Relaxed structures: P-4m2 InGaAs2(100) [zincblende (110)] on Fd-3m C(110)

3 cells of InGaAs2(100) on 8 of C(110), with [011] along [001]; the film is strained by −0.5% and −2.0% in the plane and +1.1% along its normal. The learned potential PET-MAD placed the film on the substrate, for up to three pairs of terminations. DFT then relaxed up to 6 Å on each side of the interface, with the rest of the substrate held and the rest of the film rigid, and the same atoms of each slab alone.

The interface (36 As, 176 C, 18 Ga, 16 H and 18 In atoms), relaxed in r2SCAN+rVV10:
264
Lattice="0 7.1176 0 -10.0658 0 0 0 0 51.2" pbc="T T F"
H -7.551 1.197 6.504
H -5.034 1.197 6.504
H -2.518 1.197 6.504
H -0.001 1.197 6.504
H -8.808 3.25 6.505
H -6.292 3.25 6.505
H -3.775 3.25 6.505
H -1.259 3.25 6.505
H -7.551 4.755 6.504
H -5.034 4.755 6.504
H -2.518 4.755 6.504
H -0.001 4.755 6.504
H -8.808 6.809 6.505
H -6.292 6.809 6.505
H -3.775 6.809 6.505
H -1.259 6.809 6.505
C -7.55 1.797 7.416
C -5.033 1.797 7.416
C -2.517 1.797 7.416
C 0 1.797 7.416
C -8.808 2.65 7.416
C -6.291 2.65 7.416
C -3.775 2.65 7.416
C -1.258 2.65 7.416
C -7.55 5.356 7.416
C -5.033 5.356 7.416
C -2.517 5.356 7.416
C 0 5.356 7.416
C -8.808 6.209 7.416
C -6.291 6.209 7.416
C -3.775 6.209 7.416
C -1.258 6.209 7.416
C -8.808 0.003 8.644
C -6.292 0.003 8.644
C -3.775 0.003 8.644
C -1.259 0.003 8.644
C -7.55 0.886 8.645
C -5.033 0.886 8.645
C -2.517 0.886 8.645
C 0 0.886 8.645
C -8.808 3.561 8.644
C -6.292 3.561 8.644
C -3.775 3.561 8.644
C -1.259 3.561 8.644
C -7.55 4.444 8.645
C -5.033 4.444 8.645
C -2.517 4.444 8.645
C 0 4.444 8.645
C -7.549 1.778 9.9
C -5.033 1.778 9.9
C -2.516 1.778 9.9
C 0 1.778 9.9
C -8.808 2.669 9.9
C -6.292 2.669 9.9
C -3.775 2.669 9.9
C -1.259 2.669 9.9
C -7.549 5.337 9.9
C -5.033 5.337 9.9
C -2.516 5.337 9.9
C 0 5.337 9.9
C -8.808 6.228 9.9
C -6.292 6.228 9.9
C -3.775 6.228 9.9
C -1.259 6.228 9.9
C -8.808 0 11.155
C -6.291 0 11.155
C -3.775 0 11.155
C -1.258 0 11.155
C -7.549 0.89 11.155
C -5.033 0.89 11.155
C -2.517 0.89 11.155
C 0 0.89 11.155
C -8.808 3.559 11.155
C -6.291 3.559 11.155
C -3.775 3.559 11.155
C -1.258 3.559 11.155
C -7.549 4.449 11.155
C -5.033 4.449 11.155
C -2.517 4.449 11.155
C 0 4.449 11.155
C -7.549 1.779 12.413
C -5.033 1.779 12.413
C -2.517 1.779 12.413
C 0 1.779 12.413
C -8.808 2.669 12.413
C -6.291 2.669 12.413
C -3.775 2.669 12.413
C -1.258 2.669 12.413
C -7.549 5.338 12.413
C -5.033 5.338 12.413
C -2.517 5.338 12.413
C 0 5.338 12.413
C -8.808 6.228 12.413
C -6.291 6.228 12.413
C -3.775 6.228 12.413
C -1.258 6.228 12.413
C -8.808 0 13.671
C -6.291 0 13.671
C -3.775 0 13.671
C -1.258 0 13.671
C -7.549 0.89 13.671
C -5.033 0.89 13.671
C -2.517 0.89 13.671
C 0 0.89 13.671
C -8.808 3.559 13.671
C -6.291 3.559 13.671
C -3.775 3.559 13.671
C -1.258 3.559 13.671
C -7.549 4.449 13.671
C -5.033 4.449 13.671
C -2.517 4.449 13.671
C 0 4.449 13.671
C -7.549 1.779 14.929
C -5.033 1.779 14.929
C -2.517 1.779 14.929
C 0 1.779 14.929
C -8.808 2.669 14.929
C -6.291 2.669 14.929
C -3.775 2.669 14.929
C -1.258 2.669 14.929
C -7.549 5.338 14.929
C -5.033 5.338 14.929
C -2.517 5.338 14.929
C 0 5.338 14.929
C -8.808 6.228 14.929
C -6.291 6.228 14.929
C -3.775 6.228 14.929
C -1.258 6.228 14.929
C -8.808 0 16.188
C -6.291 0 16.188
C -3.775 0 16.188
C -1.258 0 16.188
C -7.549 0.89 16.188
C -5.033 0.89 16.188
C -2.517 0.89 16.188
C 0 0.89 16.188
C -8.808 3.559 16.188
C -6.291 3.559 16.188
C -3.775 3.559 16.188
C -1.258 3.559 16.188
C -7.549 4.449 16.188
C -5.033 4.449 16.188
C -2.517 4.449 16.188
C 0 4.449 16.188
C -2.514 1.772 17.437
C -0.004 1.782 17.441
C -8.809 2.672 17.43
C -3.781 2.656 17.442
C -1.254 2.663 17.442
C -2.513 5.332 17.441
C -0.004 5.345 17.44
C -7.547 5.356 17.443
C -8.809 6.245 17.435
C -1.252 6.226 17.445
C -7.545 1.787 17.454
C -5.036 1.773 17.468
C -6.292 2.668 17.453
C -5.034 5.342 17.463
C -6.292 6.228 17.454
C -3.777 6.219 17.45
C -8.81 0.043 18.672
C -2.511 0.849 18.68
C -7.553 0.924 18.735
C -0.002 0.913 18.713
C -3.768 3.548 18.702
C -1.257 3.539 18.705
C -8.814 3.588 18.655
C -6.298 3.575 18.728
C -5.031 4.43 18.716
C -2.51 4.414 18.679
C -7.557 4.452 18.68
C -0.006 4.454 18.697
C -3.766 7.094 18.72
C -1.247 7.1 18.721
C -6.3 0.029 18.779
C -5.026 0.871 18.77
C -2.511 1.743 19.884
C -3.733 2.636 19.92
C -8.819 2.741 19.897
C -2.501 5.275 19.913
C -10.021 5.392 19.949
C -7.603 5.404 19.935
C -6.299 6.109 19.891
C -8.815 6.296 19.894
C -10.046 1.836 19.991
C -5.028 1.84 19.99
C -7.58 1.862 20.004
C -1.273 2.609 19.983
C -6.3 2.677 19.987
C -5.044 5.39 20.049
C -3.716 6.179 19.972
C -1.291 6.156 19.983
Ga -8.897 0.661 21.218
Ga -2.416 3.726 21.245
As -8.851 4.219 21.233
As -2.619 0.193 21.324
Ga -5.48 3.893 21.503
As -4.817 1.511 21.985
In -6.457 0.531 23.641
As -9.002 0.731 23.638
As -2.05 3.328 23.64
As -5.528 5.219 23.627
In -2.949 5.794 23.644
In -9.537 3.271 23.724
As -5.389 1.969 25.637
Ga -2.951 2.125 25.685
As -2.023 6.978 25.738
Ga -6.168 4.281 25.759
As -8.624 4.539 25.759
Ga -9.657 6.758 25.755
As -8.841 0.744 27.794
In -6.247 0.853 27.794
As -2.131 3.117 27.794
In -9.603 3.225 27.794
As -5.486 5.489 27.794
In -2.892 5.598 27.794
Ga -2.905 2.042 29.881
As -5.359 2.128 29.881
Ga -6.26 4.415 29.881
As -8.714 4.501 29.881
Ga -9.615 6.787 29.881
As -2.004 6.873 29.881
As -8.841 0.744 31.968
In -6.247 0.853 31.968
As -2.131 3.117 31.968
In -9.603 3.225 31.968
As -5.486 5.489 31.968
In -2.892 5.598 31.968
Ga -2.905 2.042 34.055
As -5.359 2.128 34.055
Ga -6.26 4.415 34.055
As -8.714 4.501 34.055
Ga -9.615 6.787 34.055
As -2.004 6.873 34.055
As -8.841 0.744 36.142
In -6.247 0.853 36.142
As -2.131 3.117 36.142
In -9.603 3.225 36.142
As -5.486 5.489 36.142
In -2.892 5.598 36.142
Ga -2.905 2.042 38.229
As -5.359 2.128 38.229
Ga -6.26 4.415 38.229
As -8.714 4.501 38.229
Ga -9.615 6.787 38.229
As -2.004 6.873 38.229
As -8.86 0.729 40.324
In -6.259 0.848 40.298
As -2.149 3.102 40.324
In -9.614 3.22 40.298
As -5.504 5.474 40.324
In -2.904 5.593 40.298
As -5.354 2.124 42.406
As -8.709 4.496 42.406
As -1.998 6.869 42.406
Ga -2.89 2.048 42.461
Ga -6.245 4.42 42.461
Ga -9.601 6.793 42.461
In -6.502 0.511 44.057
In -9.857 2.884 44.057
In -3.146 5.257 44.057
As -8.992 0.545 44.691
As -2.282 2.918 44.691
As -5.637 5.29 44.691

The strained slab of P-4m2 InGaAs2(100) [zincblende (110)] alone (36 As, 18 Ga and 18 In atoms), relaxed in r2SCAN+rVV10:
72
Lattice="0 7.1176 0 -10.0658 0 0 0 0 38.4" pbc="T T F"
As -5.472 2.042 7.464
As -8.828 4.414 7.463
As -2.117 6.787 7.463
Ga -3.17 1.74 8.254
Ga -6.525 4.112 8.254
Ga -9.881 6.485 8.254
In -6.274 0.912 9.726
In -9.629 3.284 9.726
In -2.918 5.657 9.726
As -8.872 0.795 9.94
As -2.161 3.168 9.94
As -5.516 5.54 9.94
As -5.412 2.127 11.913
As -8.767 4.5 11.913
As -2.056 6.872 11.913
Ga -2.948 2.054 11.998
Ga -6.304 4.426 11.998
Ga -9.659 6.799 11.998
As -8.883 0.778 14.044
In -6.289 0.886 14.044
As -2.172 3.151 14.044
In -9.644 3.259 14.044
As -5.528 5.523 14.044
In -2.933 5.632 14.044
Ga -2.946 2.076 16.131
As -5.401 2.162 16.131
Ga -6.301 4.448 16.131
As -8.756 4.534 16.131
Ga -9.657 6.821 16.131
As -2.045 6.907 16.131
As -8.883 0.778 18.218
In -6.289 0.886 18.218
As -2.172 3.151 18.218
In -9.644 3.259 18.218
As -5.528 5.523 18.218
In -2.933 5.632 18.218
Ga -2.946 2.076 20.305
As -5.401 2.162 20.305
Ga -6.301 4.448 20.305
As -8.756 4.534 20.305
Ga -9.657 6.821 20.305
As -2.045 6.907 20.305
As -8.883 0.778 22.392
In -6.289 0.886 22.393
As -2.172 3.151 22.392
In -9.644 3.259 22.393
As -5.528 5.523 22.392
In -2.933 5.632 22.393
Ga -2.946 2.076 24.479
As -5.401 2.162 24.479
Ga -6.301 4.448 24.479
As -8.756 4.534 24.479
Ga -9.657 6.821 24.479
As -2.045 6.907 24.479
In -6.301 0.882 26.549
In -9.656 3.254 26.549
In -2.946 5.627 26.549
As -8.901 0.763 26.574
As -2.19 3.136 26.574
As -5.546 5.508 26.574
Ga -2.932 2.082 28.711
As -5.395 2.158 28.656
As -8.75 4.53 28.656
Ga -6.287 4.454 28.711
Ga -9.642 6.827 28.711
As -2.04 6.903 28.656
In -6.543 0.545 30.307
In -9.898 2.918 30.307
In -3.188 5.29 30.307
As -9.034 0.579 30.942
As -2.323 2.952 30.942
As -5.679 5.324 30.942

The interface (36 As, 176 C, 18 Ga, 16 H and 18 In atoms), relaxed in r2SCAN+rVV10:
264
Lattice="0 7.1176 0 -10.0658 0 0 0 0 51.84" pbc="T T F"
H -7.551 1.197 6.628
H -5.034 1.197 6.628
H -2.518 1.197 6.628
H -0.001 1.197 6.628
H -8.808 3.25 6.629
H -6.292 3.25 6.629
H -3.775 3.25 6.629
H -1.259 3.25 6.629
H -7.551 4.755 6.628
H -5.034 4.755 6.628
H -2.518 4.755 6.628
H -0.001 4.755 6.628
H -8.808 6.809 6.629
H -6.292 6.809 6.629
H -3.775 6.809 6.629
H -1.259 6.809 6.629
C -7.55 1.797 7.54
C -5.033 1.797 7.54
C -2.517 1.797 7.54
C 0 1.797 7.54
C -8.808 2.65 7.54
C -6.291 2.65 7.54
C -3.775 2.65 7.54
C -1.258 2.65 7.54
C -7.55 5.356 7.54
C -5.033 5.356 7.54
C -2.517 5.356 7.54
C 0 5.356 7.54
C -8.808 6.209 7.54
C -6.291 6.209 7.54
C -3.775 6.209 7.54
C -1.258 6.209 7.54
C -8.808 0.003 8.768
C -6.292 0.003 8.768
C -3.775 0.003 8.768
C -1.259 0.003 8.768
C -7.55 0.886 8.769
C -5.033 0.886 8.769
C -2.517 0.886 8.769
C 0 0.886 8.769
C -8.808 3.561 8.768
C -6.292 3.561 8.768
C -3.775 3.561 8.768
C -1.259 3.561 8.768
C -7.55 4.444 8.769
C -5.033 4.444 8.769
C -2.517 4.444 8.769
C 0 4.444 8.769
C -7.549 1.778 10.024
C -5.033 1.778 10.024
C -2.516 1.778 10.024
C 0 1.778 10.024
C -8.808 2.669 10.024
C -6.292 2.669 10.024
C -3.775 2.669 10.024
C -1.259 2.669 10.024
C -7.549 5.337 10.024
C -5.033 5.337 10.024
C -2.516 5.337 10.024
C 0 5.337 10.024
C -8.808 6.228 10.024
C -6.292 6.228 10.024
C -3.775 6.228 10.024
C -1.259 6.228 10.024
C -8.808 0 11.279
C -6.291 0 11.279
C -3.775 0 11.279
C -1.258 0 11.279
C -7.549 0.89 11.279
C -5.033 0.89 11.279
C -2.517 0.89 11.279
C 0 0.89 11.279
C -8.808 3.559 11.279
C -6.291 3.559 11.279
C -3.775 3.559 11.279
C -1.258 3.559 11.279
C -7.549 4.449 11.279
C -5.033 4.449 11.279
C -2.517 4.449 11.279
C 0 4.449 11.279
C -7.549 1.779 12.537
C -5.033 1.779 12.537
C -2.517 1.779 12.537
C 0 1.779 12.537
C -8.808 2.669 12.537
C -6.291 2.669 12.537
C -3.775 2.669 12.537
C -1.258 2.669 12.537
C -7.549 5.338 12.537
C -5.033 5.338 12.537
C -2.517 5.338 12.537
C 0 5.338 12.537
C -8.808 6.228 12.537
C -6.291 6.228 12.537
C -3.775 6.228 12.537
C -1.258 6.228 12.537
C -8.808 0 13.795
C -6.291 0 13.795
C -3.775 0 13.795
C -1.258 0 13.795
C -7.549 0.89 13.795
C -5.033 0.89 13.795
C -2.517 0.89 13.795
C 0 0.89 13.795
C -8.808 3.559 13.795
C -6.291 3.559 13.795
C -3.775 3.559 13.795
C -1.258 3.559 13.795
C -7.549 4.449 13.795
C -5.033 4.449 13.795
C -2.517 4.449 13.795
C 0 4.449 13.795
C -7.549 1.779 15.053
C -5.033 1.779 15.053
C -2.517 1.779 15.053
C 0 1.779 15.053
C -8.808 2.669 15.053
C -6.291 2.669 15.053
C -3.775 2.669 15.053
C -1.258 2.669 15.053
C -7.549 5.338 15.053
C -5.033 5.338 15.053
C -2.517 5.338 15.053
C 0 5.338 15.053
C -8.808 6.228 15.053
C -6.291 6.228 15.053
C -3.775 6.228 15.053
C -1.258 6.228 15.053
C -8.808 0 16.312
C -6.291 0 16.312
C -3.775 0 16.312
C -1.258 0 16.312
C -7.549 0.89 16.312
C -5.033 0.89 16.312
C -2.517 0.89 16.312
C 0 0.89 16.312
C -8.808 3.559 16.312
C -6.291 3.559 16.312
C -3.775 3.559 16.312
C -1.258 3.559 16.312
C -7.549 4.449 16.312
C -5.033 4.449 16.312
C -2.517 4.449 16.312
C 0 4.449 16.312
C -7.546 1.793 17.566
C -5.036 1.782 17.585
C -2.52 1.776 17.563
C -0.007 1.788 17.564
C -8.808 2.681 17.557
C -6.293 2.671 17.58
C -3.782 2.665 17.573
C -1.256 2.666 17.572
C -7.547 5.347 17.573
C -5.036 5.334 17.592
C -2.516 5.329 17.564
C -0.007 5.339 17.565
C -8.812 6.228 17.557
C -6.29 6.227 17.578
C -3.78 6.218 17.568
C -1.26 6.221 17.564
C -8.817 0.023 18.786
C -7.559 0.885 18.811
C -2.51 0.853 18.805
C -0.01 0.886 18.818
C -8.809 3.592 18.8
C -3.769 3.552 18.838
C -1.243 3.553 18.846
C -2.512 4.414 18.807
C -10.061 4.466 18.842
C -3.772 7.107 18.838
C -1.261 7.097 18.829
C -6.296 0.015 18.855
C -5.029 0.874 18.85
C -6.31 3.595 18.895
C -5.036 4.434 18.892
C -7.558 4.482 18.854
C -7.594 1.839 20.033
C -2.501 1.758 19.996
C -6.301 2.568 20.008
C -8.815 2.697 20.001
C -2.518 5.303 20.024
C -3.749 6.179 20.042
C -8.822 6.282 20.027
C -10.03 1.823 20.054
C -5.043 1.86 20.118
C -3.716 2.64 20.08
C -1.283 2.593 20.091
C -10.06 5.395 20.101
C -7.572 5.42 20.111
C -5.035 5.401 20.119
C -6.308 6.212 20.09
C -1.27 6.159 20.083
As -8.858 0.629 21.412
As -2.646 3.762 21.487
In -2.374 0.221 21.603
In -8.896 4.17 21.572
In -5.561 0.425 21.825
As -4.819 5.011 22.166
Ga -2.738 2.16 23.916
As -5.225 1.874 23.974
Ga -6.157 4.133 23.965
As -8.558 4.508 24.041
Ga -9.371 6.817 24.036
As -1.728 6.984 24.049
As -5.33 5.32 26.013
In -2.757 5.6 26.046
In -6.012 0.694 26.112
As -8.603 0.761 26.102
As -1.999 3.138 26.06
In -9.493 3.184 26.089
Ga -2.725 2.003 28.139
As -5.18 2.089 28.139
Ga -6.081 4.376 28.139
As -8.535 4.462 28.139
Ga -9.436 6.748 28.139
As -1.824 6.834 28.139
As -8.662 0.706 30.226
In -6.068 0.814 30.226
As -1.952 3.078 30.226
In -9.423 3.186 30.226
As -5.307 5.451 30.226
In -2.713 5.559 30.226
Ga -2.725 2.003 32.313
As -5.18 2.089 32.313
Ga -6.081 4.376 32.313
As -8.535 4.462 32.313
Ga -9.436 6.748 32.313
As -1.824 6.834 32.313
As -8.662 0.706 34.4
In -6.068 0.814 34.4
As -1.952 3.078 34.4
In -9.423 3.186 34.4
As -5.307 5.451 34.4
In -2.713 5.559 34.4
Ga -2.725 2.003 36.487
As -5.18 2.089 36.487
Ga -6.081 4.376 36.487
As -8.535 4.462 36.487
Ga -9.436 6.748 36.487
As -1.824 6.834 36.487
As -8.662 0.706 38.574
In -6.068 0.814 38.574
As -1.952 3.078 38.574
In -9.423 3.186 38.574
As -5.307 5.451 38.574
In -2.713 5.559 38.574
Ga -2.728 1.979 40.627
Ga -6.083 4.352 40.627
Ga -9.439 6.724 40.627
As -5.192 2.053 40.698
As -8.547 4.425 40.698
As -1.837 6.798 40.698
As -8.653 0.713 42.686
As -1.943 3.086 42.686
As -5.298 5.458 42.686
In -6.049 0.835 42.892
In -9.405 3.207 42.892
In -2.694 5.58 42.892
Ga -2.946 1.671 44.381
Ga -6.301 4.043 44.381
Ga -9.656 6.416 44.381
As -5.253 1.966 45.16
As -8.608 4.339 45.16
As -1.897 6.712 45.16

The strained slab of P-4m2 InGaAs2(100) [zincblende (110)] alone (36 As, 18 Ga and 18 In atoms), relaxed in r2SCAN+rVV10:
72
Lattice="0 7.1176 0 -10.0658 0 0 0 0 38.4" pbc="T T F"
As -8.828 0.581 7.467
As -2.117 2.954 7.467
As -5.472 5.327 7.467
In -6.334 0.549 8.087
In -9.689 2.922 8.088
In -2.979 5.294 8.088
Ga -2.728 2.093 9.691
As -5.194 2.163 9.745
As -8.549 4.535 9.745
Ga -6.083 4.466 9.691
Ga -9.439 6.838 9.691
As -1.839 6.908 9.745
As -8.7 0.76 11.826
In -6.099 0.881 11.847
As -1.99 3.132 11.826
In -9.454 3.254 11.847
As -5.345 5.505 11.826
In -2.744 5.626 11.847
Ga -2.744 2.074 13.921
As -5.199 2.16 13.921
Ga -6.1 4.447 13.921
As -8.554 4.533 13.921
Ga -9.455 6.819 13.921
As -1.844 6.906 13.921
As -8.681 0.777 16.008
In -6.087 0.885 16.008
As -1.971 3.149 16.008
In -9.442 3.258 16.008
As -5.326 5.522 16.008
In -2.732 5.63 16.008
Ga -2.744 2.074 18.095
As -5.199 2.16 18.095
Ga -6.1 4.447 18.095
As -8.554 4.533 18.095
Ga -9.455 6.819 18.095
As -1.844 6.906 18.095
As -8.681 0.777 20.182
In -6.087 0.885 20.182
As -1.971 3.149 20.182
In -9.442 3.258 20.182
As -5.326 5.522 20.182
In -2.732 5.63 20.182
Ga -2.744 2.074 22.269
As -5.199 2.16 22.269
Ga -6.1 4.447 22.269
As -8.554 4.533 22.269
Ga -9.455 6.819 22.269
As -1.844 6.906 22.269
As -8.681 0.777 24.356
In -6.087 0.885 24.356
As -1.971 3.149 24.356
In -9.442 3.258 24.356
As -5.326 5.522 24.356
In -2.732 5.63 24.356
Ga -2.747 2.05 26.409
Ga -6.103 4.423 26.409
Ga -9.458 6.795 26.409
As -5.211 2.124 26.48
As -8.566 4.497 26.48
As -1.856 6.869 26.48
As -8.672 0.785 28.468
As -1.962 3.157 28.468
As -5.317 5.53 28.468
In -6.069 0.906 28.674
In -9.424 3.278 28.674
In -2.713 5.651 28.674
Ga -2.965 1.742 30.163
Ga -6.32 4.115 30.163
Ga -9.675 6.487 30.163
As -5.272 2.038 30.942
As -8.627 4.41 30.942
As -1.917 6.783 30.942
